Relaxed structures: C2/c Li3TaO4(010) on P4mm BaTiO3(100)

1 cell of Li3TaO4(010) on 4 of BaTiO3(100), with [100] along [001]; the film is strained by −3.4% and −4.2% in the plane and +4.0% along its normal. The learned potential PET-MAD placed the film on the substrate, for up to three pairs of terminations. DFT then relaxed up to 6 Å on each side of the interface, with the rest of the substrate held and the rest of the film rigid, and the same atoms of each slab alone.

The interface (20 Ba, 60 Li, 140 O, 20 Ta and 20 Ti atoms), relaxed in r2SCAN+rVV10:
260
Lattice="0 8.0758 0 -7.9523 -4.0379 0 0 0 53.76" pbc="T T F"
Ba -7.943 -4.018 6.933
O -5.971 -2.07 6.888
Ba -7.943 0.02 6.933
Ba -3.966 0.02 6.933
O -5.971 1.968 6.888
O -1.995 1.968 6.888
Ba -3.966 4.058 6.933
O -1.995 6.006 6.888
Ti -5.949 -1.963 8.78
O -5.966 -0.069 8.79
O -1.99 -0.069 8.79
O -3.985 1.98 8.798
O -0.009 1.98 8.798
Ti -5.949 2.074 8.78
Ti -1.972 2.074 8.78
O -5.966 3.969 8.79
O -1.99 3.969 8.79
O -3.985 6.018 8.798
O -0.009 6.018 8.798
Ti -1.972 6.112 8.78
Ba -7.949 -4.024 10.838
O -5.966 -2.065 10.828
Ba -7.949 0.014 10.838
Ba -3.973 0.014 10.838
O -5.966 1.973 10.828
O -1.99 1.973 10.828
Ba -3.973 4.052 10.838
O -1.99 6.01 10.828
Ti -5.964 -1.951 12.798
O -5.964 -0.085 12.798
O -1.988 -0.085 12.798
O -3.976 1.974 12.798
O 0 1.974 12.798
Ti -5.964 2.087 12.798
Ti -1.988 2.087 12.798
O -5.964 3.953 12.798
O -1.988 3.953 12.798
O -3.976 6.012 12.798
O 0 6.012 12.798
Ti -1.988 6.125 12.798
O -5.964 -2.063 14.786
Ba -3.976 0.013 14.786
Ba 0 0.013 14.786
O -5.964 1.974 14.786
O -1.988 1.974 14.786
Ba -3.976 4.051 14.786
Ba 0 4.051 14.786
O -1.988 6.012 14.786
Ti -5.964 -1.951 16.774
O -5.964 -0.085 16.774
O -1.988 -0.085 16.774
O -3.976 1.974 16.774
O 0 1.974 16.774
Ti -5.964 2.087 16.774
Ti -1.988 2.087 16.774
O -5.964 3.953 16.774
O -1.988 3.953 16.774
O -3.976 6.012 16.774
O 0 6.012 16.774
Ti -1.988 6.125 16.774
O -5.964 -2.063 18.762
Ba -3.976 0.013 18.762
Ba 0 0.013 18.762
O -5.964 1.974 18.762
O -1.988 1.974 18.762
Ba -3.976 4.051 18.762
Ba 0 4.051 18.762
O -1.988 6.012 18.762
O -5.952 -0.094 20.75
O -1.97 -0.097 20.745
O -7.918 1.967 20.742
Ti -6.031 2.098 20.739
Ti -2.044 2.1 20.741
O -5.957 3.942 20.745
Ti -2.041 6.142 20.72
O -7.915 -2.071 20.754
Ti -6.035 -1.941 20.761
O -3.935 1.969 20.754
O -1.97 3.943 20.756
O -3.924 6.008 20.752
O -5.946 -2.074 22.735
O -5.968 1.969 22.721
O -1.959 1.95 22.728
Ba -4.01 4.061 22.737
O -1.951 6.027 22.749
Ba -7.941 0.025 22.799
Ba -3.998 0.003 22.786
Ba -0.024 0.004 22.823
Ti -2.05 2.143 24.643
Ti -2.112 6.049 24.637
O -7.909 -2.056 24.697
Ti -6.055 -1.937 24.708
O -5.913 -0.15 24.699
O -3.944 1.985 24.658
Ti -5.917 2.145 24.656
O -5.937 3.95 24.694
O -1.982 3.963 24.678
O -3.925 5.962 24.717
O -1.985 -0.117 24.815
O -7.882 1.927 24.838
O -5.944 1.939 26.626
O -1.964 1.917 26.62
Li -5.745 -0.05 26.714
Li -0.016 2.105 26.71
Li -1.987 3.913 26.735
Li -5.954 4.012 26.734
O -1.919 6.035 26.679
Li -4.029 1.969 26.761
Li -3.96 5.91 26.753
O -5.984 -2.064 26.879
O -3.896 -0.095 26.983
Ta -2.049 0.022 27
Ta -7.834 1.815 27.008
O -0.043 4.007 27.032
O -0.038 7.9 26.976
O -3.904 3.943 27.08
Ta -5.997 -1.935 28.86
O -1.97 -0.044 28.896
O -7.891 1.947 28.904
Ta -3.933 3.828 28.929
O -5.931 -0.097 29.08
Li -3.947 0.037 29.076
O -3.977 1.971 29.124
Li -7.909 3.919 29.067
Li -0.085 4.011 29.079
O -5.896 4.058 29.075
O -4.038 5.928 29.069
O -7.893 -2.098 29.217
Li -1.9 1.912 29.249
Li -1.991 6.054 29.242
O -2.019 3.999 29.274
Li -5.954 1.83 29.358
O -5.99 -2.053 31.007
Li -1.975 -0.164 31.003
Li -7.924 2.081 31.005
Li -5.958 -0.013 31.147
O -3.915 3.963 31.104
Li -4.051 -2.048 31.179
Li -3.921 1.874 31.158
O -1.895 2.021 31.248
Li -5.862 3.961 31.194
O -1.935 5.974 31.246
O -0.042 3.903 31.251
O -7.951 4.01 31.251
Ta -7.883 -2.213 31.438
O -3.904 -0.082 31.412
O -5.99 1.968 31.402
Ta -2.008 4.117 31.442
O -7.872 -2.094 33.323
Ta -3.906 -0.199 33.289
Ta -5.978 2.092 33.288
O -2.012 3.983 33.324
O -5.871 0.013 33.479
O -4.012 1.876 33.48
O -5.889 3.947 33.476
O -3.997 6.02 33.475
Li -1.865 5.965 33.529
Li -0.069 8.036 33.525
Li -7.884 -0.122 33.563
Li -2 2.01 33.559
Li -5.939 -2.208 33.7
O -2.004 -0.052 33.657
O -7.879 1.938 33.651
Li -3.944 4.099 33.698
Li -7.92 -1.96 35.428
Li -1.961 3.849 35.424
O -3.904 -0.08 35.472
O -5.98 1.968 35.469
Li -5.842 -0.089 35.596
O -1.912 1.927 35.65
Li -4.044 1.981 35.597
Li -5.976 4.029 35.565
O -0.019 4.002 35.648
Li -3.908 5.935 35.562
O -1.895 6.069 35.646
O -0.035 7.933 35.645
O -5.987 -2.074 35.801
Ta -2.003 0.071 35.836
Ta -7.881 1.82 35.836
O -3.896 3.965 35.802
Ta -5.978 -1.946 37.689
O -2.012 -0.055 37.724
O -7.872 1.944 37.723
Ta -3.906 3.839 37.689
O -5.889 -0.091 37.876
Li -1.865 1.927 37.929
O -3.997 1.982 37.876
Li -0.069 3.998 37.925
O -5.871 4.051 37.879
O -4.012 5.914 37.88
Li -7.884 3.916 37.963
Li -2 6.048 37.96
O -7.879 -2.1 38.051
Li -3.944 0.061 38.098
Li -5.939 1.83 38.1
O -2.004 3.986 38.057
Li -1.961 -0.189 39.824
Li -7.92 2.078 39.828
O -5.98 -2.07 39.869
O -3.904 3.958 39.872
Li -5.976 -0.008 39.965
Li -3.908 1.897 39.962
O -1.895 2.031 40.046
Li -5.842 3.949 39.997
O -0.035 3.895 40.046
Li -4.044 6.019 39.998
O -0.019 8.039 40.048
O -1.912 5.965 40.05
Ta -7.881 -2.218 40.236
O -3.896 -0.073 40.202
O -5.987 1.964 40.202
Ta -2.003 4.109 40.236
O -7.872 -2.094 42.123
Ta -3.906 -0.199 42.089
Ta -5.978 2.092 42.089
O -2.012 3.983 42.124
O -5.871 0.013 42.279
O -4.012 1.876 42.28
O -5.889 3.947 42.276
O -3.997 6.02 42.276
Li -1.865 5.965 42.33
Li -0.069 8.036 42.325
Li -7.891 -0.116 42.374
O -2.007 -0.047 42.438
O -7.877 1.935 42.434
Li -1.993 2.005 42.372
Li -5.94 -2.196 42.48
Li -3.942 4.084 42.48
Li -7.93 -1.968 44.222
Li -1.951 3.854 44.222
O -3.908 -0.091 44.269
O -5.976 1.979 44.266
Li -5.972 4.015 44.31
Li -3.91 5.947 44.303
Li -5.852 -0.082 44.373
O -7.943 -0.043 44.423
O -1.939 1.931 44.424
Li -4.034 1.967 44.38
O -1.898 6.058 44.431
O -0.032 7.943 44.43
O -5.974 -2.077 44.594
Ta -1.994 0.076 44.639
Ta -7.888 1.812 44.639
O -3.907 3.966 44.595
Ta -6.021 -1.986 46.458
O -2.015 -0.053 46.502
O -7.868 1.937 46.502
Ta -3.857 3.871 46.459
O -5.894 -0.142 46.77
O -3.988 2.027 46.767
Li -1.816 1.971 46.807
Li -7.881 3.942 46.788
Li -0.109 3.953 46.806
O -5.843 4.071 46.834
O -4.04 5.885 46.847
Li -1.998 6.018 46.788
O -7.838 -2.124 46.896
Li -3.959 0.08 46.854
Li -5.921 1.803 46.853
O -2.041 4.009 46.894

The strained slab of C2/c Li3TaO4(010) alone (60 Li, 80 O and 20 Ta atoms), relaxed in r2SCAN+rVV10:
160
Lattice="0 8.0758 0 -7.9523 -4.0379 0 0 0 33.6" pbc="T T F"
O -3.856 -0.109 6.638
O -6.023 1.995 6.638
Li -7.936 -1.94 6.679
Li -5.789 -0.048 6.72
Li -4.09 1.933 6.723
Li -1.944 3.827 6.68
Li -5.981 4.002 6.745
Li -3.898 5.96 6.747
O -1.859 6.098 6.702
O -0.069 7.901 6.697
O -1.917 1.873 6.772
O -0.01 4.051 6.771
O -5.987 -2.067 7.039
O -3.893 3.954 7.04
Ta -2.048 0.034 7.094
Ta -7.832 1.852 7.094
Ta -5.971 -1.94 8.901
Ta -3.91 3.827 8.901
O -1.997 -0.058 8.957
O -7.882 1.945 8.957
O -5.917 -0.086 9.131
O -3.964 1.974 9.131
O -5.874 4.041 9.116
O -4.007 5.922 9.115
Li -1.869 1.938 9.192
Li -0.06 3.987 9.192
O -7.878 -2.109 9.287
Li -7.877 3.93 9.257
O -2.003 3.996 9.287
Li -2.003 6.032 9.254
Li -3.953 0.044 9.352
Li -5.928 1.843 9.353
O -5.976 -2.061 11.114
Li -1.958 -0.168 11.093
Li -7.923 2.055 11.097
O -3.905 3.949 11.114
Li -5.969 -0.013 11.199
Li -3.912 1.902 11.198
Li -5.836 3.961 11.227
Li -4.046 6.004 11.231
O -1.892 2.021 11.286
O -0.038 3.905 11.285
O -7.949 4.001 11.287
O -1.933 5.963 11.286
O -3.896 -0.077 11.443
O -5.984 1.967 11.442
Ta -7.867 -2.212 11.478
Ta -2.015 4.101 11.478
Ta -3.905 -0.199 13.326
Ta -5.977 2.092 13.326
O -7.872 -2.094 13.36
O -2.012 3.983 13.361
O -5.871 0.013 13.516
O -4.011 1.876 13.517
O -5.889 3.947 13.513
O -3.997 6.02 13.513
Li -7.883 -0.122 13.6
Li -1.999 2.01 13.597
Li -1.864 5.965 13.567
Li -0.069 8.036 13.562
Li -5.938 -2.208 13.737
O -2.003 -0.051 13.694
O -7.878 1.938 13.688
Li -3.943 4.099 13.736
Li -7.92 -1.96 15.465
O -3.903 -0.08 15.509
O -5.979 1.968 15.506
Li -1.96 3.849 15.461
Li -5.841 -0.089 15.634
Li -4.043 1.981 15.635
Li -5.975 4.03 15.602
Li -3.907 5.935 15.599
O -1.911 1.927 15.687
O -0.019 4.002 15.685
O -1.895 6.069 15.684
O -0.035 7.933 15.683
O -5.986 -2.074 15.839
O -3.895 3.965 15.839
Ta -2.003 0.071 15.873
Ta -7.88 1.82 15.874
Ta -5.977 -1.946 17.726
Ta -3.905 3.839 17.726
O -2.012 -0.055 17.761
O -7.872 1.944 17.761
O -5.889 -0.091 17.913
O -3.997 1.982 17.913
O -5.871 4.051 17.916
O -4.011 5.914 17.917
Li -1.864 1.928 17.967
Li -7.883 3.916 18
Li -0.069 3.998 17.962
Li -1.999 6.048 17.997
O -7.878 -2.1 18.089
Li -3.943 0.062 18.136
Li -5.938 1.83 18.137
O -2.003 3.986 18.094
O -5.979 -2.07 19.906
Li -1.96 -0.189 19.861
Li -7.92 2.078 19.865
O -3.903 3.958 19.909
Li -5.975 -0.008 20.003
Li -3.907 1.897 19.999
Li -5.841 3.949 20.034
Li -4.043 6.019 20.035
O -1.895 2.031 20.084
O -0.035 3.895 20.083
O -1.911 5.965 20.087
O -0.019 8.04 20.086
O -3.895 -0.073 20.239
O -5.986 1.964 20.239
Ta -7.88 -2.218 20.274
Ta -2.003 4.109 20.273
Ta -3.905 -0.199 22.126
Ta -5.977 2.092 22.126
O -7.872 -2.094 22.161
O -2.012 3.983 22.161
O -5.871 0.013 22.316
O -4.011 1.876 22.317
O -5.889 3.947 22.313
O -3.997 6.02 22.313
Li -7.89 -0.116 22.411
Li -1.992 2.005 22.409
Li -1.864 5.965 22.367
Li -0.069 8.036 22.362
Li -5.94 -2.196 22.517
O -2.006 -0.047 22.475
O -7.876 1.936 22.471
Li -3.941 4.085 22.517
Li -7.93 -1.968 24.26
O -3.907 -0.091 24.306
O -5.975 1.979 24.303
Li -1.951 3.854 24.259
Li -5.971 4.015 24.347
Li -3.91 5.947 24.34
Li -5.851 -0.082 24.41
Li -4.033 1.967 24.417
O -7.942 -0.043 24.46
O -1.938 1.931 24.462
O -1.898 6.058 24.468
O -0.031 7.943 24.467
O -5.974 -2.077 24.631
O -3.906 3.966 24.632
Ta -1.993 0.076 24.676
Ta -7.888 1.812 24.676
Ta -6.021 -1.986 26.496
O -2.014 -0.053 26.54
O -7.867 1.937 26.539
Ta -3.857 3.871 26.496
O -5.894 -0.142 26.807
O -3.988 2.027 26.804
Li -1.816 1.971 26.845
Li -7.881 3.942 26.825
Li -0.109 3.954 26.843
Li -1.997 6.018 26.825
O -7.837 -2.124 26.933
Li -3.959 0.08 26.891
Li -5.921 1.803 26.89
O -2.041 4.009 26.931
O -5.843 4.071 26.871
O -4.039 5.886 26.885

The interface (20 Ba, 60 Li, 140 O, 20 Ta and 20 Ti atoms), relaxed in r2SCAN+rVV10:
260
Lattice="0 8.0758 0 -7.9523 -4.0379 0 0 0 53.76" pbc="T T F"
O -7.856 -2.109 6.633
O -7.856 1.929 6.633
O -3.88 1.929 6.633
O -3.88 5.967 6.633
O -5.917 -0.151 6.655
O -1.941 -0.151 6.655
O -5.917 3.887 6.655
O -1.941 3.887 6.655
Ti -6.04 -1.942 6.766
Ti -6.04 2.096 6.766
Ti -2.064 2.096 6.766
Ti -2.064 6.134 6.766
O -5.942 -2.072 8.646
Ba -3.995 0.009 8.566
Ba -0.019 0.009 8.566
O -5.942 1.966 8.646
O -1.966 1.966 8.646
Ba -3.995 4.047 8.566
Ba -0.019 4.047 8.566
O -1.966 6.004 8.646
O -7.904 -2.076 10.633
O -5.945 -0.103 10.636
O -1.969 -0.103 10.636
O -7.904 1.962 10.633
O -3.928 1.962 10.633
O -5.945 3.935 10.636
O -1.969 3.935 10.636
O -3.928 6 10.633
Ti -6.033 -1.937 10.651
Ti -6.033 2.101 10.651
Ti -2.057 2.101 10.651
Ti -2.057 6.139 10.651
O -5.964 -2.063 12.619
Ba -3.976 0.013 12.619
Ba 0 0.013 12.619
O -5.964 1.974 12.619
O -1.988 1.974 12.619
Ba -3.976 4.051 12.619
Ba 0 4.051 12.619
O -1.988 6.012 12.619
Ti -5.964 -1.951 14.607
O -5.964 -0.085 14.607
O -1.988 -0.085 14.607
O -3.976 1.974 14.607
O 0 1.974 14.607
Ti -5.964 2.087 14.607
Ti -1.988 2.087 14.607
O -5.964 3.953 14.607
O -1.988 3.953 14.607
O -3.976 6.012 14.607
O 0 6.012 14.607
Ti -1.988 6.125 14.607
O -5.964 -2.063 16.595
Ba -3.976 0.013 16.595
Ba 0 0.013 16.595
O -5.964 1.974 16.595
O -1.988 1.974 16.595
Ba -3.976 4.051 16.595
Ba 0 4.051 16.595
O -1.988 6.012 16.595
Ti -5.964 -1.951 18.583
O -5.964 -0.085 18.583
O -1.988 -0.085 18.583
O -3.976 1.974 18.583
O 0 1.974 18.583
Ti -5.964 2.087 18.583
Ti -1.988 2.087 18.583
O -5.964 3.953 18.583
O -1.988 3.953 18.583
O -3.976 6.012 18.583
O 0 6.012 18.583
Ti -1.988 6.125 18.583
O -5.943 -2.066 20.546
O -5.982 1.971 20.544
O -1.992 1.966 20.544
Ba -7.932 -4.008 20.561
Ba -7.932 -0.008 20.552
Ba -4 0.031 20.562
Ba -3.988 4.029 20.555
O -1.992 6.028 20.611
O -3.984 1.977 22.545
O -5.956 3.968 22.549
Ti -1.991 6.118 22.486
Ti -5.96 -1.976 22.614
O -5.955 -0.082 22.575
O -1.996 -0.101 22.622
O -0.008 1.976 22.551
Ti -5.938 2.095 22.616
Ti -1.996 2.073 22.615
O -1.998 3.99 22.593
O -3.936 6.007 22.633
O -0.033 6.019 22.606
Ba -7.945 0.017 24.377
O -5.983 -2.111 24.465
O -5.935 2.016 24.486
O -2.019 1.978 24.465
Ba -3.97 4.05 24.524
Ba -4.01 0.024 24.577
Ba -0.001 0.016 24.551
O -1.944 6.005 24.828
Li -5.949 -2.142 26.45
Li -1.99 1.932 26.48
Li -5.996 1.981 26.551
O -6.062 -0.095 26.845
O -1.906 -0.09 26.848
O -3.929 5.889 26.806
Ta -2.024 6.106 26.84
O -7.946 1.749 26.909
O -1.828 3.993 26.911
O -0.029 2.051 26.974
O -3.925 1.979 27.234
O -6.078 4.014 27.25
Li -3.774 4.011 27.394
Li -4.388 -0.474 27.534
Ta -7.843 -0.181 27.481
Li -0.189 0.276 27.516
O -1.986 5.995 28.869
Ta -3.92 1.819 29.088
Ta -5.988 4.13 29.108
O -7.884 -0.085 29.328
O -4.002 -0.052 29.335
O -4.009 3.919 29.3
O -5.913 -2.104 29.413
Li -1.951 -0.219 29.35
O -5.868 2.056 29.379
Li -0.06 6.001 29.395
O -2.034 1.985 29.537
O -7.918 3.993 29.461
Li -2.024 4.13 29.46
Li -3.854 6.043 29.495
Li -0.08 1.98 29.562
Li -5.943 -0.179 29.719
O -3.939 1.932 31.334
O -6.014 4 31.33
Li -0.01 4.103 31.341
Li -5.971 -2.046 31.423
Li -3.93 -0.122 31.41
Li -5.872 1.952 31.419
Li -1.967 5.894 31.43
O -1.922 -0.003 31.505
O -0.07 1.887 31.531
Li -4.08 3.985 31.458
O -1.972 3.956 31.527
O -0.038 6.038 31.497
O -6.008 -0.051 31.676
Ta -2.059 2.091 31.697
Ta -7.9 3.859 31.707
O -3.907 5.978 31.672
Ta -6.009 0.074 33.554
O -2.043 1.965 33.589
O -7.903 3.965 33.589
Ta -3.936 5.859 33.554
O -5.902 -2.005 33.744
O -4.042 -0.141 33.745
O -5.92 1.93 33.741
O -4.028 4.003 33.741
Li -7.915 -2.139 33.828
Li -2.03 -0.007 33.825
Li -1.896 3.948 33.795
Li -0.1 6.018 33.79
O -7.91 -0.079 33.917
O -2.035 6.007 33.922
Li -3.975 2.082 33.964
Li -5.97 3.85 33.965
Li -7.951 -3.978 35.694
O -6.011 -0.05 35.734
Li -1.992 1.832 35.69
O -3.935 5.978 35.737
Li -6.007 2.012 35.831
Li -3.939 3.917 35.827
Li -5.873 -2.107 35.862
O -1.943 -0.09 35.915
Li -4.075 -0.036 35.863
O -0.05 1.984 35.914
O -1.926 4.051 35.912
O -0.066 5.915 35.911
Ta -7.912 -0.197 36.102
O -3.927 1.947 36.067
O -6.018 3.984 36.067
Ta -2.034 6.129 36.101
O -7.903 -0.073 37.989
Ta -3.936 1.821 37.954
Ta -6.009 4.112 37.954
O -2.043 6.003 37.989
O -5.92 -2.108 38.142
O -4.028 -0.035 38.141
O -5.902 2.033 38.144
O -4.042 3.897 38.146
Li -1.896 -0.09 38.195
Li -7.915 1.899 38.228
Li -0.1 1.98 38.19
Li -2.03 4.03 38.225
O -2.035 1.969 38.322
O -7.91 3.958 38.317
Li -3.975 -1.956 38.364
Li -5.97 -0.188 38.366
Li -7.951 0.06 40.094
O -3.935 1.94 40.138
O -6.011 3.988 40.135
Li -1.992 5.869 40.09
Li -6.007 -2.026 40.231
Li -3.939 -0.121 40.227
O -1.926 0.013 40.312
Li -5.873 1.931 40.262
O -0.066 1.877 40.311
O -1.943 3.947 40.316
Li -4.075 4.001 40.263
O -0.05 6.022 40.314
O -6.018 -0.054 40.467
Ta -2.034 2.091 40.501
Ta -7.912 3.841 40.502
O -3.927 5.985 40.467
Ta -6.009 0.074 42.354
O -2.043 1.965 42.389
O -7.903 3.965 42.389
Ta -3.936 5.859 42.355
O -5.902 -2.005 42.544
O -4.042 -0.141 42.546
O -5.92 1.93 42.542
O -4.028 4.003 42.541
Li -7.921 -2.134 42.639
Li -2.023 -0.013 42.637
Li -1.896 3.948 42.595
Li -0.1 6.018 42.591
O -7.908 -0.082 42.7
Li -3.973 2.067 42.745
Li -5.971 3.862 42.745
O -2.038 6.011 42.703
O -6.007 -0.038 44.531
Li -0.009 0.052 44.488
Li -1.982 1.836 44.488
O -3.939 5.967 44.535
Li -5.882 -2.1 44.639
Li -4.064 -0.05 44.645
Li -6.002 1.997 44.576
Li -3.941 3.929 44.568
O -1.97 -0.086 44.69
O -0.021 1.977 44.688
O -1.929 4.04 44.696
O -0.062 5.925 44.696
Ta -7.919 -0.205 44.905
O -3.938 1.948 44.861
O -6.005 3.981 44.86
Ta -2.025 6.134 44.905
Ta -3.888 1.854 46.724
Ta -6.052 4.072 46.724
O -7.899 -0.08 46.767
O -2.045 6.006 46.768
O -5.925 -2.16 47.035
O -4.019 0.009 47.032
Li -3.99 -1.937 47.119
Li -5.952 -0.214 47.119
Li -1.847 -0.046 47.073
Li -7.912 1.924 47.053
Li -0.14 1.936 47.072
O -5.874 2.053 47.099
O -4.07 3.868 47.113
Li -2.029 4.001 47.053
O -2.072 1.992 47.16
O -7.869 3.934 47.162
